Relaxed structures: Fm-3m Co(100) on R-3m NaTmS2(10-14)

10 cells of Co(100) on 2 of NaTmS2(10-14), with [021] along [1-210]; the film is strained by +1.5% and −0.5% in the plane and −0.5% along its normal. The learned potential PET-MAD placed the film on the substrate, for up to three pairs of terminations. DFT then relaxed up to 6 Å on each side of the interface, with the rest of the substrate held and the rest of the film rigid, and the same atoms of each slab alone.

The interface (Co70Na14S28Tm14), relaxed in r2SCAN+rVV10:
126
Lattice="7.792 0 0 0 7.9459 0 0 0 43.2" pbc="T T F"
S 1.951 6.443 6.792
S 5.847 6.443 6.792
Na 0.003 4.378 6.922
Na 3.899 4.378 6.922
S 1.949 2.208 7.004
S 5.845 2.208 7.004
Tm 0.001 0.276 7.091
Tm 3.897 0.276 7.091
S 0 0.431 9.739
S 3.896 0.431 9.739
Tm 1.948 2.361 9.738
Tm 5.844 2.361 9.738
Na 1.947 6.289 9.732
Na 5.843 6.289 9.732
S -0.001 4.237 9.83
S 3.895 4.237 9.83
S 1.948 2.413 12.506
S 5.844 2.413 12.506
Na 0 0.305 12.59
Na 3.896 0.305 12.59
Tm 0 4.278 12.59
Tm 3.896 4.278 12.59
S 1.948 6.143 12.673
S 5.844 6.143 12.673
S 0 4.323 15.288
S 3.896 4.323 15.288
Na 1.948 2.215 15.371
Na 5.844 2.215 15.371
Tm 1.948 6.188 15.371
Tm 5.844 6.188 15.371
S 0 0.107 15.454
S 3.896 0.107 15.454
S 1.948 6.233 18.069
S 5.844 6.233 18.069
Tm 0 0.152 18.152
Tm 3.896 0.152 18.152
S 1.948 2.018 18.235
S 5.844 2.018 18.235
Na 0 4.125 18.152
Na 3.896 4.125 18.152
S -0.001 0.229 20.834
S 3.898 0.23 20.813
Tm 1.944 2.103 20.935
Tm 5.85 2.109 20.936
Na 1.945 6.048 20.922
Na 5.846 6.054 20.924
S 0.002 3.951 21.008
S 3.896 3.954 20.989
Na 0.001 0.018 23.523
Na 3.891 0.02 23.474
S 1.965 2.117 23.671
S 5.834 2.138 23.676
Tm 3.895 4.06 23.667
Tm 7.787 4.066 23.745
S 1.955 5.924 23.83
S 5.825 5.952 23.825
Co 6.194 0.823 26
Co 0.772 1.674 25.991
Co 3.072 2.377 25.958
Co 5.51 3.149 25.962
Co 2.267 4.824 25.984
Co 4.706 5.612 25.993
Co 7.007 6.31 25.993
Co 1.599 7.162 25.987
Co 3.893 0.022 26.208
Co 7.785 3.98 26.28
Co 3.89 3.99 27.648
Co 7.791 0.017 27.665
Co 2.294 0.823 27.739
Co 4.66 1.644 27.737
Co 3.118 6.346 27.743
Co 5.489 7.166 27.748
Co 6.996 2.356 27.771
Co 1.593 3.191 27.767
Co 6.191 4.793 27.767
Co 0.781 5.628 27.771
Co 3.89 0.024 29.474
Co 6.229 0.801 29.485
Co 0.766 1.603 29.488
Co 3.119 2.408 29.486
Co 5.438 3.206 29.482
Co 7.787 3.993 29.477
Co 2.341 4.781 29.48
Co 4.661 5.58 29.482
Co 7.017 6.383 29.485
Co 1.553 7.188 29.483
Co 7.787 0.021 31.225
Co 2.332 0.815 31.225
Co 4.67 1.61 31.225
Co 7.007 2.405 31.225
Co 1.553 3.199 31.225
Co 3.891 3.994 31.225
Co 6.228 4.788 31.225
Co 0.774 5.583 31.225
Co 3.111 6.378 31.225
Co 5.449 7.172 31.225
Co 3.891 0.021 32.967
Co 6.228 0.815 32.967
Co 0.774 1.61 32.967
Co 3.111 2.405 32.967
Co 5.449 3.199 32.967
Co 7.787 3.994 32.967
Co 2.332 4.788 32.967
Co 4.67 5.583 32.967
Co 7.007 6.378 32.967
Co 1.553 7.172 32.967
Co 7.787 0.021 34.709
Co 2.332 0.815 34.709
Co 4.67 1.61 34.709
Co 7.007 2.405 34.709
Co 1.553 3.199 34.709
Co 3.891 3.994 34.709
Co 6.228 4.788 34.709
Co 0.774 5.583 34.709
Co 3.111 6.378 34.709
Co 5.449 7.172 34.709
Co 3.891 0.021 36.451
Co 6.228 0.815 36.451
Co 0.774 1.61 36.451
Co 3.111 2.405 36.451
Co 5.449 3.199 36.451
Co 7.787 3.994 36.451
Co 2.332 4.788 36.451
Co 4.67 5.583 36.451
Co 7.007 6.378 36.451
Co 1.553 7.172 36.451

The strained slab of Fm-3m Co(100) alone (Co70), relaxed in r2SCAN+rVV10:
70
Lattice="7.792 0 0 0 7.9459 0 0 0 24" pbc="T T F"
Co 3.888 0.026 6.791
Co 6.225 0.821 6.791
Co 0.771 1.615 6.791
Co 3.108 2.41 6.791
Co 5.446 3.205 6.791
Co 7.783 3.999 6.791
Co 2.329 4.794 6.791
Co 4.667 5.588 6.791
Co 7.004 6.383 6.791
Co 1.55 7.177 6.791
Co 7.783 0.026 8.493
Co 2.329 0.821 8.493
Co 4.667 1.615 8.493
Co 7.004 2.41 8.493
Co 1.55 3.205 8.493
Co 3.888 3.999 8.493
Co 6.225 4.794 8.493
Co 0.771 5.588 8.493
Co 3.108 6.383 8.493
Co 5.446 7.178 8.493
Co 3.888 0.026 10.247
Co 6.225 0.821 10.247
Co 0.771 1.615 10.247
Co 3.108 2.41 10.247
Co 5.446 3.205 10.247
Co 7.783 3.999 10.247
Co 2.329 4.794 10.247
Co 4.667 5.588 10.247
Co 7.004 6.383 10.247
Co 1.55 7.178 10.247
Co 7.783 0.026 12
Co 2.329 0.821 12
Co 4.667 1.615 12
Co 7.004 2.41 12
Co 1.55 3.205 12
Co 3.888 3.999 12
Co 6.225 4.794 12
Co 0.771 5.588 12
Co 3.108 6.383 12
Co 5.446 7.178 12
Co 3.888 0.026 13.742
Co 6.225 0.821 13.742
Co 0.771 1.615 13.742
Co 3.108 2.41 13.742
Co 5.446 3.205 13.742
Co 7.783 3.999 13.742
Co 2.329 4.794 13.742
Co 4.667 5.588 13.742
Co 7.004 6.383 13.742
Co 1.55 7.178 13.742
Co 7.783 0.026 15.484
Co 2.329 0.821 15.484
Co 4.667 1.615 15.484
Co 7.004 2.41 15.484
Co 1.55 3.205 15.484
Co 3.888 3.999 15.484
Co 6.225 4.794 15.484
Co 0.771 5.588 15.484
Co 3.108 6.383 15.484
Co 5.446 7.178 15.484
Co 3.888 0.026 17.226
Co 6.225 0.821 17.226
Co 0.771 1.615 17.226
Co 3.108 2.41 17.226
Co 5.446 3.205 17.226
Co 7.783 3.999 17.226
Co 2.329 4.794 17.226
Co 4.667 5.588 17.226
Co 7.004 6.383 17.226
Co 1.55 7.178 17.226
